Relaxed structures from a DFT study of AlMe2(OiPr) adsorbed on bare Co(0001)

They can include metastable forms and reference structures, such as a clean host or a free molecule. Learned potentials proposed many of the starting structures, and made any amorphous part.

A slab (AlC5Co112H13O, net moment 200.1 μB), relaxed in r2SCAN+rVV10 with the first 56 atoms held:
132
Lattice="13.0347 0 0 -6.5174 11.2884 0 0 0 30" pbc="T T F"
Co 3.724 0.537 5
Co 10.242 0.537 5
Co -0.466 1.344 5
Co 6.052 1.344 5
Co 1.862 2.15 5
Co 8.38 2.15 5
Co 4.19 2.957 5
Co 10.707 2.957 5
Co 0 3.763 5
Co 6.517 3.763 5
Co 2.328 4.569 5
Co 8.845 4.569 5
Co -1.862 5.375 5
Co 4.655 5.375 5
Co 0.466 6.182 5
Co 6.983 6.182 5
Co -3.724 6.988 5
Co 2.793 6.988 5
Co -1.397 7.794 5
Co 5.121 7.794 5
Co 0.931 8.601 5
Co 7.448 8.601 5
Co -3.259 9.407 5
Co 3.259 9.407 5
Co -0.931 10.213 5
Co 5.586 10.213 5
Co -5.121 11.02 5
Co 1.397 11.02 5
Co 5.121 0.269 7.001
Co 11.638 0.269 7.001
Co 0.931 1.075 7.001
Co 7.448 1.075 7.001
Co 3.259 1.881 7.001
Co 9.776 1.881 7.001
Co -0.931 2.688 7.001
Co 5.586 2.688 7.001
Co 1.397 3.494 7.001
Co 7.914 3.494 7.001
Co 3.724 4.3 7.001
Co 10.242 4.3 7.001
Co -0.466 5.107 7.001
Co 6.052 5.107 7.001
Co 1.862 5.913 7.001
Co 8.38 5.913 7.001
Co -2.328 6.719 7.001
Co 4.19 6.719 7.001
Co 0 7.526 7.001
Co 6.517 7.526 7.001
Co -4.19 8.332 7.001
Co 2.328 8.332 7.001
Co -1.862 9.138 7.001
Co 4.655 9.138 7.001
Co 0.466 9.945 7.001
Co 6.983 9.945 7.001
Co -3.724 10.751 7.001
Co 2.793 10.751 7.001
Co 1.874 2.138 9.033
Co 2.342 4.578 9.038
Co 3.733 0.544 9.062
Co 10.246 0.551 9.069
Co -0.462 1.365 9.075
Co 6.057 1.355 9.059
Co 8.395 2.155 9.069
Co 4.194 2.969 9.073
Co 10.711 2.959 9.086
Co -0.016 3.784 9.095
Co 6.525 3.77 9.055
Co 8.865 4.577 9.065
Co -1.841 5.369 9.109
Co 4.66 5.379 9.075
Co 0.458 6.172 9.088
Co 6.987 6.186 9.062
Co -3.72 6.995 9.054
Co 2.802 7 9.056
Co -1.392 7.803 9.052
Co 5.126 7.797 9.063
Co 0.939 8.606 9.056
Co 7.452 8.605 9.064
Co -3.255 9.415 9.06
Co 3.268 9.414 9.062
Co -0.924 10.223 9.061
Co 5.593 10.222 9.056
Co -5.118 11.023 9.062
Co 1.403 11.026 9.058
Co 1.425 3.466 10.929
Co 11.654 0.243 10.97
Co 5.123 0.278 10.988
Co 0.943 1.087 10.983
Co 7.45 1.079 10.977
Co 3.258 1.885 10.992
Co 9.776 1.875 11.046
Co 5.576 2.691 10.987
Co 7.885 3.503 10.965
Co 3.707 4.309 11.034
Co 10.235 4.305 11.043
Co 6.046 5.113 10.991
Co 1.908 5.92 10.968
Co 8.382 5.917 10.977
Co -2.338 6.737 10.967
Co 4.197 6.725 10.998
Co 6.519 7.527 10.99
Co 0.008 7.56 10.968
Co -4.192 8.341 10.986
Co 2.332 8.33 10.989
Co 4.656 9.136 10.987
Co -1.861 9.154 10.977
Co 6.992 9.946 10.988
Co 0.473 9.96 10.984
Co -3.72 10.754 10.987
Co 2.797 10.753 10.978
Co -0.902 2.685 11.077
Co -0.428 5.155 11.153
C 10.665 2.941 12.678
H 9.968 2.185 13.094
H -1.39 2.73 13.144
H 10.34 3.915 13.092
Al 1.342 4.355 13.101
O -0.132 5.332 13.246
H -0.342 7.378 13.26
H -2.558 6.336 13.579
C -0.445 6.531 13.971
C -1.884 6.473 14.433
H 2.804 2.847 14.533
C 2.174 3.714 14.743
H 1.559 6.832 14.719
H -2.165 7.403 14.932
H -2.029 5.641 15.126
C 0.537 6.749 15.102
H 2.807 4.484 15.191
H 1.426 3.424 15.487
H 0.303 7.678 15.625
H 0.495 5.927 15.82

A slab (AlC5Co112H13O, net moment 200.1 μB), relaxed in r2SCAN+rVV10 with the first 56 atoms held:
132
Lattice="13.0347 0 0 -6.5174 11.2884 0 0 0 30" pbc="T T F"
Co 3.724 0.537 5
Co 10.242 0.537 5
Co -0.466 1.344 5
Co 6.052 1.344 5
Co 1.862 2.15 5
Co 8.38 2.15 5
Co 4.19 2.957 5
Co 10.707 2.957 5
Co 0 3.763 5
Co 6.517 3.763 5
Co 2.328 4.569 5
Co 8.845 4.569 5
Co -1.862 5.375 5
Co 4.655 5.375 5
Co 0.466 6.182 5
Co 6.983 6.182 5
Co -3.724 6.988 5
Co 2.793 6.988 5
Co -1.397 7.794 5
Co 5.121 7.794 5
Co 0.931 8.601 5
Co 7.448 8.601 5
Co -3.259 9.407 5
Co 3.259 9.407 5
Co -0.931 10.213 5
Co 5.586 10.213 5
Co -5.121 11.02 5
Co 1.397 11.02 5
Co 5.121 0.269 7.001
Co 11.638 0.269 7.001
Co 0.931 1.075 7.001
Co 7.448 1.075 7.001
Co 3.259 1.881 7.001
Co 9.776 1.881 7.001
Co -0.931 2.688 7.001
Co 5.586 2.688 7.001
Co 1.397 3.494 7.001
Co 7.914 3.494 7.001
Co 3.724 4.3 7.001
Co 10.242 4.3 7.001
Co -0.466 5.107 7.001
Co 6.052 5.107 7.001
Co 1.862 5.913 7.001
Co 8.38 5.913 7.001
Co -2.328 6.719 7.001
Co 4.19 6.719 7.001
Co 0 7.526 7.001
Co 6.517 7.526 7.001
Co -4.19 8.332 7.001
Co 2.328 8.332 7.001
Co -1.862 9.138 7.001
Co 4.655 9.138 7.001
Co 0.466 9.945 7.001
Co 6.983 9.945 7.001
Co -3.724 10.751 7.001
Co 2.793 10.751 7.001
Co 3.73 0.545 9.061
Co 10.247 0.54 9.059
Co -0.459 1.353 9.056
Co 6.057 1.352 9.062
Co 1.865 2.161 9.052
Co 8.384 2.156 9.058
Co 4.197 2.963 9.058
Co 10.713 2.961 9.06
Co -0.004 3.789 9.098
Co 6.522 3.771 9.059
Co 2.34 4.58 9.051
Co 8.855 4.577 9.055
Co -1.834 5.374 9.098
Co 4.666 5.385 9.058
Co 0.455 6.169 9.111
Co 6.991 6.19 9.062
Co -3.712 6.992 9.053
Co 2.797 6.996 9.053
Co -1.387 7.807 9.052
Co 5.129 7.802 9.06
Co 0.94 8.604 9.053
Co 7.457 8.607 9.062
Co -3.253 9.416 9.059
Co 3.265 9.412 9.065
Co -0.923 10.224 9.057
Co 5.595 10.217 9.059
Co -5.114 11.025 9.063
Co 1.404 11.027 9.06
Co 5.123 0.272 10.986
Co 11.639 0.258 10.978
Co 0.939 1.075 10.978
Co 7.449 1.079 10.986
Co 3.265 1.882 10.982
Co 9.769 1.873 10.977
Co -0.936 2.665 10.985
Co 5.59 2.688 10.987
Co 1.408 3.496 10.964
Co 7.904 3.493 10.977
Co 3.731 4.3 10.97
Co 10.221 4.29 10.986
Co 6.056 5.111 10.986
Co 1.895 5.929 10.996
Co 8.38 5.92 10.978
Co -2.326 6.73 10.965
Co 4.205 6.728 10.977
Co 6.523 7.533 10.988
Co 0.012 7.559 10.997
Co -4.189 8.338 10.982
Co 2.332 8.335 10.986
Co -1.862 9.145 10.97
Co 4.659 9.141 10.988
Co 6.987 9.948 10.989
Co 0.472 9.96 10.976
Co -3.721 10.755 10.989
Co 2.797 10.751 10.988
Co -0.472 5.098 11.272
O -0.451 5.13 13.225
H -1.068 2.467 13.316
H 10.049 4.107 13.302
Al 0.739 6.489 13.325
H 2.842 4.931 13.709
H -1.087 8.364 13.705
C 2.429 5.853 14.126
H 3.217 6.61 14.105
C -0.117 8.08 14.122
H 0.527 8.962 14.1
H 0.419 2.845 14.217
C -0.668 2.943 14.227
C -2.586 4.582 14.213
H -2.853 5.64 14.195
C -1.087 4.395 14.283
H -1.069 2.387 15.077
H 9.954 4.103 15.061
H -0.718 4.835 15.221
H 2.194 5.652 15.182
H -0.285 7.821 15.178

A slab (AlC5Co112H13O, net moment 199.9 μB), relaxed in r2SCAN+rVV10 with the first 56 atoms held:
132
Lattice="13.0347 0 0 -6.5174 11.2884 0 0 0 30" pbc="T T F"
Co 3.724 0.537 5
Co 10.242 0.537 5
Co -0.466 1.344 5
Co 6.052 1.344 5
Co 1.862 2.15 5
Co 8.38 2.15 5
Co 4.19 2.957 5
Co 10.707 2.957 5
Co 0 3.763 5
Co 6.517 3.763 5
Co 2.328 4.569 5
Co 8.845 4.569 5
Co -1.862 5.375 5
Co 4.655 5.375 5
Co 0.466 6.182 5
Co 6.983 6.182 5
Co -3.724 6.988 5
Co 2.793 6.988 5
Co -1.397 7.794 5
Co 5.121 7.794 5
Co 0.931 8.601 5
Co 7.448 8.601 5
Co -3.259 9.407 5
Co 3.259 9.407 5
Co -0.931 10.213 5
Co 5.586 10.213 5
Co -5.121 11.02 5
Co 1.397 11.02 5
Co 5.121 0.269 7.001
Co 11.638 0.269 7.001
Co 0.931 1.075 7.001
Co 7.448 1.075 7.001
Co 3.259 1.881 7.001
Co 9.776 1.881 7.001
Co -0.931 2.688 7.001
Co 5.586 2.688 7.001
Co 1.397 3.494 7.001
Co 7.914 3.494 7.001
Co 3.724 4.3 7.001
Co 10.242 4.3 7.001
Co -0.466 5.107 7.001
Co 6.052 5.107 7.001
Co 1.862 5.913 7.001
Co 8.38 5.913 7.001
Co -2.328 6.719 7.001
Co 4.19 6.719 7.001
Co 0 7.526 7.001
Co 6.517 7.526 7.001
Co -4.19 8.332 7.001
Co 2.328 8.332 7.001
Co -1.862 9.138 7.001
Co 4.655 9.138 7.001
Co 0.466 9.945 7.001
Co 6.983 9.945 7.001
Co -3.724 10.751 7.001
Co 2.793 10.751 7.001
Co -1.852 5.383 9.042
Co -1.387 7.806 9.046
Co 5.124 7.801 9.049
Co 3.723 0.533 9.072
Co 10.249 0.544 9.062
Co 6.059 1.349 9.059
Co -0.461 1.354 9.055
Co 1.87 2.161 9.054
Co 8.388 2.16 9.061
Co 4.196 2.962 9.06
Co 10.713 2.954 9.05
Co 0.004 3.775 9.069
Co 6.522 3.763 9.058
Co 2.335 4.578 9.059
Co 8.847 4.595 9.075
Co 4.661 5.384 9.058
Co 0.47 6.184 9.066
Co 7.007 6.182 9.088
Co -3.734 6.989 9.099
Co 2.794 6.997 9.062
Co 0.938 8.608 9.063
Co 7.454 8.614 9.08
Co -3.256 9.411 9.085
Co 3.265 9.416 9.061
Co -0.923 10.222 9.057
Co 5.605 10.22 9.072
Co -5.113 11.026 9.089
Co 1.407 11.028 9.063
Co 5.125 0.273 10.981
Co 11.643 0.274 10.981
Co 0.922 1.125 10.97
Co 7.457 1.077 10.987
Co 3.265 1.883 10.979
Co 9.783 1.903 10.994
Co -0.939 2.701 10.993
Co 5.589 2.684 10.985
Co 1.395 3.509 10.985
Co 7.932 3.488 10.978
Co 3.717 4.303 10.985
Co 10.264 4.295 10.969
Co -0.482 5.117 11.018
Co 6.034 5.087 10.975
Co 1.858 5.918 10.988
Co -2.298 6.729 10.977
Co 4.181 6.723 10.98
Co 0.006 7.526 10.989
Co 6.481 7.516 10.958
Co 2.329 8.337 10.989
Co -4.168 8.36 11.049
Co -1.813 9.124 10.975
Co 4.656 9.153 10.977
Co 0.477 9.953 10.986
Co 2.805 10.759 10.99
Co 8.359 5.93 11.132
Co 6.999 9.949 11.054
Co -3.722 10.754 11.056
C -4.655 9.695 12.68
Al -2.963 5.553 13.089
H -4.337 8.734 13.125
H -5.661 9.905 13.097
H -3.985 10.469 13.105
O 8.354 5.976 13.216
H 6.522 5.075 13.364
H 6.256 7.528 13.565
C 7.211 5.647 14.015
C 6.526 6.927 14.441
H -0.89 5.347 14.551
C -1.964 5.351 14.75
H 8.087 3.848 14.822
H 5.607 6.71 14.987
H 7.187 7.52 15.079
H -2.216 4.409 15.246
C 7.61 4.764 15.179
H -2.18 6.164 15.449
H 6.727 4.482 15.755
H 8.303 5.286 15.841

A slab (AlC5Co112H13O, net moment 200 μB), relaxed in r2SCAN+rVV10 with the first 56 atoms held:
132
Lattice="13.0347 0 0 -6.5174 11.2884 0 0 0 30" pbc="T T F"
Co 3.724 0.537 5
Co 10.242 0.537 5
Co -0.466 1.344 5
Co 6.052 1.344 5
Co 1.862 2.15 5
Co 8.38 2.15 5
Co 4.19 2.957 5
Co 10.707 2.957 5
Co 0 3.763 5
Co 6.517 3.763 5
Co 2.328 4.569 5
Co 8.845 4.569 5
Co -1.862 5.375 5
Co 4.655 5.375 5
Co 0.466 6.182 5
Co 6.983 6.182 5
Co -3.724 6.988 5
Co 2.793 6.988 5
Co -1.397 7.794 5
Co 5.121 7.794 5
Co 0.931 8.601 5
Co 7.448 8.601 5
Co -3.259 9.407 5
Co 3.259 9.407 5
Co -0.931 10.213 5
Co 5.586 10.213 5
Co -5.121 11.02 5
Co 1.397 11.02 5
Co 5.121 0.269 7.001
Co 11.638 0.269 7.001
Co 0.931 1.075 7.001
Co 7.448 1.075 7.001
Co 3.259 1.881 7.001
Co 9.776 1.881 7.001
Co -0.931 2.688 7.001
Co 5.586 2.688 7.001
Co 1.397 3.494 7.001
Co 7.914 3.494 7.001
Co 3.724 4.3 7.001
Co 10.242 4.3 7.001
Co -0.466 5.107 7.001
Co 6.052 5.107 7.001
Co 1.862 5.913 7.001
Co 8.38 5.913 7.001
Co -2.328 6.719 7.001
Co 4.19 6.719 7.001
Co 0 7.526 7.001
Co 6.517 7.526 7.001
Co -4.19 8.332 7.001
Co 2.328 8.332 7.001
Co -1.862 9.138 7.001
Co 4.655 9.138 7.001
Co 0.466 9.945 7.001
Co 6.983 9.945 7.001
Co -3.724 10.751 7.001
Co 2.793 10.751 7.001
Co 5.122 7.804 9.049
Co 3.724 0.535 9.071
Co 10.245 0.545 9.059
Co -0.459 1.348 9.058
Co 6.056 1.35 9.055
Co 1.867 2.157 9.06
Co 8.385 2.16 9.061
Co 4.195 2.962 9.057
Co 10.714 2.963 9.063
Co 0.007 3.769 9.063
Co 6.523 3.775 9.074
Co 2.337 4.575 9.062
Co 8.854 4.579 9.065
Co -1.854 5.383 9.056
Co 4.667 5.384 9.075
Co 0.475 6.188 9.062
Co 6.989 6.178 9.058
Co -3.724 7 9.078
Co 2.803 6.993 9.069
Co -1.394 7.808 9.072
Co 0.942 8.606 9.059
Co 7.469 8.617 9.066
Co -3.251 9.412 9.085
Co 3.266 9.415 9.064
Co -0.93 10.211 9.072
Co 5.595 10.216 9.066
Co -5.108 11.02 9.081
Co 1.401 11.027 9.06
Co 5.144 0.292 10.971
Co 11.638 0.279 10.976
Co 0.937 1.083 10.981
Co 7.458 1.078 10.986
Co 3.262 1.887 10.978
Co 9.781 1.885 10.985
Co -0.928 2.694 10.985
Co 5.588 2.694 10.978
Co 1.4 3.5 10.987
Co 7.922 3.492 10.984
Co 3.727 4.311 10.984
Co 10.237 4.3 10.987
Co -0.455 5.109 10.986
Co 6.056 5.108 11.037
Co 1.879 5.918 10.992
Co 8.37 5.922 11.007
Co -2.316 6.691 10.972
Co 4.202 6.728 11.018
Co 0.009 7.526 10.979
Co 6.526 7.522 10.951
Co -4.198 8.323 11.049
Co 2.331 8.328 10.99
Co -1.848 9.136 11.048
Co 4.651 9.119 10.993
Co 0.471 9.945 10.98
Co 6.954 9.944 10.999
Co -3.721 10.762 11.05
Co 2.797 10.752 10.982
C -3.247 9.399 12.662
H -3.915 8.63 13.098
H -2.246 9.209 13.098
H -3.583 10.365 13.09
Al 5.906 6.706 13.185
H 6.712 9.709 13.187
H 4.252 9.678 13.575
H 5.873 4.124 13.653
C 5.663 5.046 14.202
O 6.204 8.013 14.248
C 6.307 9.405 14.193
C 4.94 10.048 14.345
H 5.002 11.135 14.25
H 4.625 4.99 14.547
H 6.317 5.082 15.079
H -4.793 9.382 15.157
C 7.284 9.893 15.249
H -5.588 10.969 15.156
H 4.519 9.798 15.322
H 6.883 9.685 16.243

A slab (AlC5Co112H13O, net moment 200.1 μB), relaxed in r2SCAN+rVV10 with the first 56 atoms held:
132
Lattice="13.0347 0 0 -6.5174 11.2884 0 0 0 30" pbc="T T F"
Co 3.724 0.537 5
Co 10.242 0.537 5
Co -0.466 1.344 5
Co 6.052 1.344 5
Co 1.862 2.15 5
Co 8.38 2.15 5
Co 4.19 2.957 5
Co 10.707 2.957 5
Co 0 3.763 5
Co 6.517 3.763 5
Co 2.328 4.569 5
Co 8.845 4.569 5
Co -1.862 5.375 5
Co 4.655 5.375 5
Co 0.466 6.182 5
Co 6.983 6.182 5
Co -3.724 6.988 5
Co 2.793 6.988 5
Co -1.397 7.794 5
Co 5.121 7.794 5
Co 0.931 8.601 5
Co 7.448 8.601 5
Co -3.259 9.407 5
Co 3.259 9.407 5
Co -0.931 10.213 5
Co 5.586 10.213 5
Co -5.121 11.02 5
Co 1.397 11.02 5
Co 5.121 0.269 7.001
Co 11.638 0.269 7.001
Co 0.931 1.075 7.001
Co 7.448 1.075 7.001
Co 3.259 1.881 7.001
Co 9.776 1.881 7.001
Co -0.931 2.688 7.001
Co 5.586 2.688 7.001
Co 1.397 3.494 7.001
Co 7.914 3.494 7.001
Co 3.724 4.3 7.001
Co 10.242 4.3 7.001
Co -0.466 5.107 7.001
Co 6.052 5.107 7.001
Co 1.862 5.913 7.001
Co 8.38 5.913 7.001
Co -2.328 6.719 7.001
Co 4.19 6.719 7.001
Co 0 7.526 7.001
Co 6.517 7.526 7.001
Co -4.19 8.332 7.001
Co 2.328 8.332 7.001
Co -1.862 9.138 7.001
Co 4.655 9.138 7.001
Co 0.466 9.945 7.001
Co 6.983 9.945 7.001
Co -3.724 10.751 7.001
Co 2.793 10.751 7.001
Co 6.531 3.759 9.045
Co 4.661 5.378 9.039
Co 2.791 7 9.047
Co 3.733 0.546 9.062
Co 10.249 0.545 9.061
Co -0.457 1.352 9.062
Co 6.059 1.353 9.063
Co 1.871 2.158 9.061
Co 8.389 2.159 9.062
Co 4.196 2.967 9.071
Co 10.713 2.965 9.055
Co 0.01 3.769 9.059
Co 2.34 4.575 9.072
Co 8.845 4.59 9.072
Co -1.856 5.388 9.069
Co 0.476 6.187 9.059
Co 6.992 6.211 9.105
Co -3.711 6.995 9.081
Co -1.393 7.795 9.068
Co 5.151 7.796 9.082
Co 0.937 8.61 9.061
Co 7.452 8.588 9.114
Co -3.261 9.408 9.064
Co 3.267 9.412 9.057
Co -0.925 10.222 9.056
Co 5.594 10.221 9.053
Co -5.112 11.027 9.055
Co 1.404 11.028 9.06
Co 5.125 0.283 10.988
Co 11.644 0.279 10.98
Co 0.941 1.09 10.986
Co 7.453 1.08 10.987
Co 3.27 1.896 10.988
Co 9.776 1.88 10.987
Co -0.918 2.691 10.985
Co 5.593 2.697 10.995
Co 1.411 3.5 10.989
Co 7.905 3.503 10.986
Co 3.742 4.322 11.029
Co 10.257 4.271 10.969
Co -0.454 5.108 10.978
Co 6.05 5.077 10.961
Co 1.867 5.918 10.996
Co -2.306 6.717 11.04
Co 4.153 6.702 10.956
Co 0.01 7.53 10.979
Co -4.167 8.346 11.04
Co 2.34 8.327 10.987
Co -1.832 9.168 10.966
Co 4.642 9.15 10.975
Co 0.478 9.948 10.986
Co 6.993 9.972 10.97
Co -3.718 10.758 10.98
Co 2.791 10.759 10.982
Co 8.376 5.896 11.062
Co 6.479 7.554 11.164
C -3.663 6.994 12.664
Al 5.355 6.017 13.091
H 8.711 6.236 13.122
H -2.655 6.818 13.088
H -3.996 7.97 13.07
O 6.332 7.488 13.244
H 4.633 9.557 13.452
H 7.086 9.318 13.722
C 6.419 8.573 14.182
C 5.057 9.2 14.399
H 4.137 4.308 14.536
C 4.764 5.177 14.748
H 4.362 8.477 14.834
H 5.13 10.058 15.07
H 5.62 4.836 15.338
H 8.002 7.603 15.289
H 4.186 5.866 15.37
C 7.035 8.072 15.475
H 6.38 7.339 15.95
H 7.181 8.901 16.169

A slab (Co112, net moment 199.9 μB), relaxed in r2SCAN+rVV10 with the first 56 atoms held:
112
Lattice="13.0347 0 0 -6.5174 11.2884 0 0 0 23" pbc="T T F"
Co 3.724 0.537 5
Co 10.242 0.537 5
Co -0.466 1.344 5
Co 6.052 1.344 5
Co 1.862 2.15 5
Co 8.38 2.15 5
Co 4.19 2.957 5
Co 10.707 2.957 5
Co 0 3.763 5
Co 6.517 3.763 5
Co 2.328 4.569 5
Co 8.845 4.569 5
Co -1.862 5.375 5
Co 4.655 5.375 5
Co 0.466 6.182 5
Co 6.983 6.182 5
Co -3.724 6.988 5
Co 2.793 6.988 5
Co -1.397 7.794 5
Co 5.121 7.794 5
Co 0.931 8.601 5
Co 7.448 8.601 5
Co -3.259 9.407 5
Co 3.259 9.407 5
Co -0.931 10.213 5
Co 5.586 10.213 5
Co -5.121 11.02 5
Co 1.397 11.02 5
Co 5.121 0.269 7.001
Co 11.638 0.269 7.001
Co 0.931 1.075 7.001
Co 7.448 1.075 7.001
Co 3.259 1.881 7.001
Co 9.776 1.881 7.001
Co -0.931 2.688 7.001
Co 5.586 2.688 7.001
Co 1.397 3.494 7.001
Co 7.914 3.494 7.001
Co 3.724 4.3 7.001
Co 10.242 4.3 7.001
Co -0.466 5.107 7.001
Co 6.052 5.107 7.001
Co 1.862 5.913 7.001
Co 8.38 5.913 7.001
Co -2.328 6.719 7.001
Co 4.19 6.719 7.001
Co 0 7.526 7.001
Co 6.517 7.526 7.001
Co -4.19 8.332 7.001
Co 2.328 8.332 7.001
Co -1.862 9.138 7.001
Co 4.655 9.138 7.001
Co 0.466 9.945 7.001
Co 6.983 9.945 7.001
Co -3.724 10.751 7.001
Co 2.793 10.751 7.001
Co 3.731 0.545 9.063
Co 10.249 0.545 9.063
Co -0.458 1.351 9.063
Co 6.059 1.351 9.063
Co 1.869 2.158 9.063
Co 8.387 2.158 9.063
Co 4.197 2.964 9.063
Co 10.714 2.964 9.063
Co 0.007 3.77 9.063
Co 6.525 3.77 9.063
Co 2.335 4.577 9.063
Co 8.852 4.577 9.063
Co -1.855 5.383 9.064
Co 4.663 5.383 9.063
Co 0.473 6.189 9.063
Co 6.99 6.189 9.063
Co -3.717 6.996 9.064
Co 2.8 6.995 9.063
Co -1.389 7.802 9.063
Co 5.128 7.802 9.063
Co 0.938 8.608 9.063
Co 7.456 8.608 9.063
Co -3.252 9.415 9.063
Co 3.266 9.414 9.063
Co -0.924 10.221 9.063
Co 5.594 10.221 9.063
Co -5.114 11.027 9.063
Co 1.404 11.027 9.063
Co 5.125 0.273 10.988
Co 11.643 0.273 10.988
Co 0.936 1.08 10.988
Co 7.453 1.08 10.988
Co 3.263 1.886 10.988
Co 9.781 1.886 10.988
Co -0.926 2.693 10.988
Co 5.591 2.692 10.988
Co 1.401 3.499 10.988
Co 7.919 3.498 10.988
Co 3.729 4.305 10.988
Co 10.246 4.305 10.988
Co -0.461 5.111 10.989
Co 6.056 5.111 10.988
Co 1.867 5.918 10.988
Co 8.384 5.918 10.988
Co -2.323 6.724 10.988
Co 4.194 6.724 10.988
Co 0.005 7.53 10.988
Co 6.522 7.53 10.988
Co -4.185 8.336 10.988
Co 2.332 8.336 10.988
Co -1.858 9.143 10.988
Co 4.66 9.143 10.988
Co 0.47 9.949 10.988
Co 6.988 9.949 10.988
Co -3.72 10.755 10.988
Co 2.798 10.755 10.988

The free adsorbate (AlC5H13O), relaxed in r2SCAN+rVV10:
20
AlC5H13O
Al 0.767 1.228 -0.053
C 0.6 2.998 -0.832
H 0.651 3.776 -0.064
H -0.345 3.124 -1.364
H 1.411 3.211 -1.533
C 2.385 0.543 0.79
H 2.195 -0.295 1.464
H 2.915 1.314 1.356
H 3.089 0.184 0.032
C -0.467 -2.065 -0.808
C -0.854 -1.089 0.291
C -2.32 -1.214 0.669
O -0.609 0.237 -0.141
H -0.657 -3.097 -0.504
H 0.594 -1.971 -1.051
H -1.046 -1.855 -1.71
H -0.242 -1.308 1.181
H -2.574 -0.497 1.451
H -2.944 -1.005 -0.202
H -2.547 -2.219 1.03

A slab (AlC5Co112H13O, net moment 186.5 μB), relaxed in rev-vdW-DF2 with the first 56 atoms held:
132
Lattice="13.0856 0 0 -6.5428 11.3324 0 0 0 30.117" pbc="T T F"
Co 3.738 0.539 5.019
Co 10.282 0.539 5.019
Co -0.468 1.349 5.019
Co 6.076 1.349 5.019
Co 1.869 2.158 5.019
Co 8.413 2.158 5.019
Co 4.206 2.969 5.019
Co 10.749 2.969 5.019
Co 0 3.778 5.019
Co 6.542 3.778 5.019
Co 2.337 4.587 5.019
Co 8.879 4.587 5.019
Co -1.869 5.396 5.019
Co 4.673 5.396 5.019
Co 0.468 6.206 5.019
Co 7.01 6.206 5.019
Co -3.739 7.015 5.019
Co 2.804 7.015 5.019
Co -1.402 7.824 5.019
Co 5.141 7.824 5.019
Co 0.935 8.634 5.019
Co 7.477 8.634 5.019
Co -3.272 9.444 5.019
Co 3.272 9.444 5.019
Co -0.935 10.253 5.019
Co 5.608 10.253 5.019
Co -5.141 11.063 5.019
Co 1.402 11.063 5.019
Co 5.141 0.27 7.028
Co 11.683 0.27 7.028
Co 0.935 1.079 7.028
Co 7.477 1.079 7.028
Co 3.272 1.888 7.028
Co 9.814 1.888 7.028
Co -0.935 2.698 7.028
Co 5.608 2.698 7.028
Co 1.402 3.508 7.028
Co 7.945 3.508 7.028
Co 3.738 4.317 7.028
Co 10.282 4.317 7.028
Co -0.468 5.127 7.028
Co 6.076 5.127 7.028
Co 1.869 5.936 7.028
Co 8.413 5.936 7.028
Co -2.337 6.745 7.028
Co 4.206 6.745 7.028
Co 0 7.555 7.028
Co 6.542 7.555 7.028
Co -4.206 8.364 7.028
Co 2.337 8.364 7.028
Co -1.869 9.174 7.028
Co 4.673 9.174 7.028
Co 0.468 9.984 7.028
Co 7.01 9.984 7.028
Co -3.739 10.793 7.028
Co 2.804 10.793 7.028
Co 3.745 0.541 9.075
Co 10.289 0.539 9.072
Co -0.459 1.352 9.07
Co 6.082 1.352 9.075
Co 1.874 2.161 9.07
Co 8.418 2.16 9.072
Co 4.213 2.969 9.073
Co 10.757 2.97 9.074
Co 0 3.799 9.1
Co 6.549 3.78 9.073
Co 2.345 4.588 9.065
Co 8.889 4.59 9.07
Co -1.842 5.393 9.101
Co 4.682 5.399 9.07
Co 0.46 6.191 9.121
Co 7.017 6.208 9.074
Co -3.729 7.015 9.07
Co 2.809 7.02 9.068
Co -1.395 7.827 9.065
Co 5.149 7.827 9.074
Co 0.946 8.635 9.068
Co 7.486 8.635 9.075
Co -3.265 9.446 9.073
Co 3.28 9.446 9.077
Co -0.926 10.257 9.07
Co 5.617 10.254 9.073
Co -5.133 11.062 9.075
Co 1.411 11.065 9.073
Co 5.147 0.273 11.018
Co 11.688 0.26 11.012
Co 0.946 1.073 11.011
Co 7.483 1.085 11.019
Co 3.28 1.888 11.017
Co 9.812 1.881 11.01
Co -0.933 2.672 11.011
Co 5.613 2.699 11.02
Co 1.423 3.503 11
Co 7.939 3.507 11.012
Co 3.751 4.318 11.004
Co 10.261 4.309 11.011
Co 6.081 5.13 11.017
Co 8.411 5.942 11.01
Co 1.907 5.953 11.018
Co -2.339 6.762 11
Co 4.221 6.754 11.008
Co 0.016 7.592 11.017
Co 6.551 7.561 11.02
Co -4.201 8.37 11.017
Co 2.345 8.37 11.02
Co -1.864 9.182 11.004
Co 4.68 9.175 11.02
Co 0.478 9.997 11.009
Co 7.017 9.985 11.02
Co -3.732 10.795 11.021
Co 2.811 10.794 11.02
Co -0.482 5.106 11.21
O -0.429 5.173 13.197
H -1.043 2.5 13.329
H 10.101 4.176 13.326
Al 0.762 6.545 13.33
H 2.869 4.975 13.748
H -1.094 8.401 13.76
H 0.452 2.884 14.238
C -0.642 2.99 14.242
C -2.56 4.645 14.239
H -2.824 5.712 14.232
C 2.442 5.895 14.172
H 3.23 6.664 14.182
C -0.118 8.114 14.178
H 0.527 9.005 14.182
C -1.055 4.45 14.278
H -1.052 2.443 15.105
H 10.043 4.162 15.102
H -0.665 4.903 15.212
H 2.171 5.678 15.225
H -0.286 7.815 15.232
